Relaxed structures from a DFT study of one Ir atom on free-standing monolayer 1H-TaS2 with one Ta vacancy

They can include metastable forms and reference structures, such as a clean host or a free molecule. Learned potentials proposed many of the starting structures, and made any amorphous part.

A slab (IrS32Ta15, net moment 2 μB), relaxed in rev-vdW-DF2:
48
Lattice="13.3021 0 0 -6.6511 11.52 0 0 0 17" pbc="T T F"
S 6.749 1.937 6.815
S 0.077 2.009 6.837
S 3.361 1.961 6.757
S 8.356 4.723 6.815
S -1.668 4.809 6.841
S 5.066 4.765 6.803
S 1.701 4.861 6.757
S 3.301 7.631 6.757
S 6.642 7.644 6.756
S -3.328 7.699 6.782
S -0.023 7.703 6.817
S 4.958 10.463 6.835
S -1.672 10.568 6.781
S 1.661 10.575 6.841
S 10.1 1.859 6.95
S -5.116 10.643 7.159
Ta 3.453 0.158 8.35
Ta 1.636 2.973 8.309
Ta 0.027 5.749 8.349
Ta 3.371 5.744 8.325
Ta 1.695 8.638 8.349
Ta 4.903 8.631 8.309
Ta 6.616 0.037 8.371
Ta 5.055 2.846 8.376
Ta 8.39 2.847 8.397
Ta 6.723 5.735 8.377
Ta 9.935 5.786 8.371
Ta 8.249 8.465 8.35
Ta -1.703 8.674 8.367
Ta -1.488 2.913 8.455
Ta 3.395 11.366 8.454
S -5.507 10.869 9.258
Ir 12.506 0.47 9.841
S 3.321 1.968 9.937
S 5.037 4.782 9.914
S -1.685 4.899 9.928
S 1.731 4.881 9.908
S 3.298 7.596 9.907
S -3.356 7.737 9.947
S -0.019 7.701 9.892
S 6.616 7.676 9.937
S 1.575 10.546 9.927
S -1.719 10.573 9.947
S 6.723 1.918 9.959
S 8.36 4.755 9.96
S 10.322 1.73 10.135
S 0.165 2.486 10.243
S 4.589 10.149 10.243

A slab (IrS32Ta15, net moment 2 μB), relaxed in rev-vdW-DF2:
48
Lattice="13.3021 0 0 -6.6511 11.52 0 0 0 17" pbc="T T F"
S 4.78 10.445 6.587
S 10.008 1.94 6.846
S 8.323 4.814 6.809
S 3.312 7.624 6.819
S 6.682 7.707 6.843
S 1.606 10.583 6.814
S 6.616 1.928 6.855
S -1.661 4.819 6.868
S 1.659 4.753 6.868
S 4.977 4.775 6.85
S -3.313 7.675 6.867
S -0.011 7.671 6.889
S -1.71 10.586 6.864
S 3.218 1.857 7.035
S -0.022 1.846 7.054
S -5.075 10.578 7.051
Ta 4.974 8.76 8.317
Ta 3.436 11.443 8.315
Ta -1.571 2.903 8.423
Ta 4.95 2.875 8.435
Ta 8.309 2.914 8.378
Ta 0.012 5.708 8.435
Ta 3.305 5.743 8.403
Ta 9.957 5.748 8.411
Ta 6.665 5.75 8.38
Ta -4.921 8.705 8.422
Ta -1.705 8.678 8.431
Ta 1.706 8.671 8.373
Ta -0.025 11.503 8.399
Ta 1.586 2.933 8.557
Ta -3.331 11.408 8.551
S 6.686 1.918 9.95
S 9.983 1.884 9.895
S 0.029 7.695 9.927
S 3.369 7.698 9.913
S 6.624 7.717 9.901
S 1.7 10.597 9.913
S 5.006 10.571 9.9
S 5.007 4.839 9.96
S 8.301 4.8 9.972
S -1.689 4.857 9.998
S 1.688 4.875 10.045
S -3.288 7.632 9.996
S -1.588 10.546 10.04
Ir 1.543 0.9 10.313
S 3.494 2.014 10.297
S -0.182 2.313 10.41
S -4.734 10.219 10.413

A slab (IrS32Ta15, net moment 2 μB), relaxed in rev-vdW-DF2:
48
Lattice="13.3021 0 0 -6.6511 11.52 0 0 0 17" pbc="T T F"
S 3.307 1.911 6.935
S 6.643 1.924 6.934
S 9.986 1.915 6.94
S -1.66 4.792 6.934
S 1.657 4.794 6.938
S 4.987 4.8 6.927
S 8.309 4.806 6.939
S -3.337 7.692 6.936
S 0.003 7.68 6.947
S 3.329 7.688 6.935
S 6.65 7.701 6.935
S -1.676 10.56 6.941
S 1.668 10.559 6.935
S -0.001 1.878 6.964
S -5.028 10.584 6.959
S 5.023 10.582 6.966
Ir 0.002 0 8.5
Ta 3.312 0.007 8.5
Ta 6.656 0.01 8.5
Ta 9.982 0.012 8.5
Ta 1.669 2.869 8.5
Ta 4.992 2.893 8.5
Ta 8.294 2.888 8.5
Ta 11.636 2.867 8.5
Ta -0.007 5.745 8.5
Ta -3.322 5.758 8.5
Ta 3.341 5.754 8.5
Ta 6.639 5.753 8.5
Ta -1.673 8.636 8.5
Ta 1.677 8.647 8.5
Ta 5 8.638 8.5
Ta 8.301 8.65 8.5
S -0.001 1.878 10.036
S -5.028 10.584 10.041
S 5.023 10.582 10.034
S 3.307 1.911 10.065
S 6.643 1.924 10.066
S 9.986 1.915 10.06
S -1.66 4.792 10.066
S 1.657 4.794 10.062
S 4.987 4.8 10.073
S 8.309 4.806 10.061
S -3.337 7.692 10.064
S 0.003 7.68 10.053
S 3.329 7.688 10.065
S 6.65 7.702 10.065
S -1.676 10.56 10.059
S 1.668 10.559 10.064

A slab (IrS32Ta15, net moment 2 μB), relaxed in rev-vdW-DF2:
48
Lattice="13.3021 0 0 -6.6511 11.52 0 0 0 17" pbc="T T F"
S 3.371 1.957 6.766
S 6.651 2.018 6.806
S 9.934 1.961 6.774
S -1.667 4.814 6.784
S 1.662 4.818 6.796
S 5.036 4.893 6.812
S 8.255 4.909 6.819
S -0.002 7.662 6.825
S -4.888 10.607 6.846
S -1.599 10.579 6.76
S 1.599 10.575 6.765
S -3.332 7.704 6.851
S 3.325 7.706 6.863
S 6.649 7.825 6.949
S 4.891 10.603 6.87
S 0.006 1.784 7.17
Ta 6.649 0.067 8.328
Ta -3.261 11.476 8.306
Ta 3.266 11.485 8.309
Ta 1.849 2.941 8.364
Ta 4.982 2.984 8.38
Ta 8.305 2.988 8.379
Ta 11.468 2.95 8.362
Ta -0.006 5.719 8.377
Ta 3.35 5.729 8.387
Ta 9.957 5.734 8.378
Ta 6.624 5.846 8.414
Ta -1.667 8.683 8.358
Ta 1.651 8.681 8.365
Ta -4.915 8.796 8.46
Ta 4.918 8.758 8.478
S 0 1.329 9.262
S 3.36 1.915 9.94
S 9.941 1.925 9.929
S 6.652 1.983 9.916
S -3.271 7.636 9.929
S 3.258 7.637 9.942
S -0.008 7.667 9.909
S -1.569 10.598 9.911
S 1.566 10.6 9.913
Ir 6.651 10.606 9.862
S -1.65 4.774 9.961
S 1.636 4.776 9.957
S 5.007 4.868 9.988
S 8.284 4.888 9.97
S 6.653 8.069 10.161
S -4.42 10.445 10.24
S 4.418 10.45 10.23
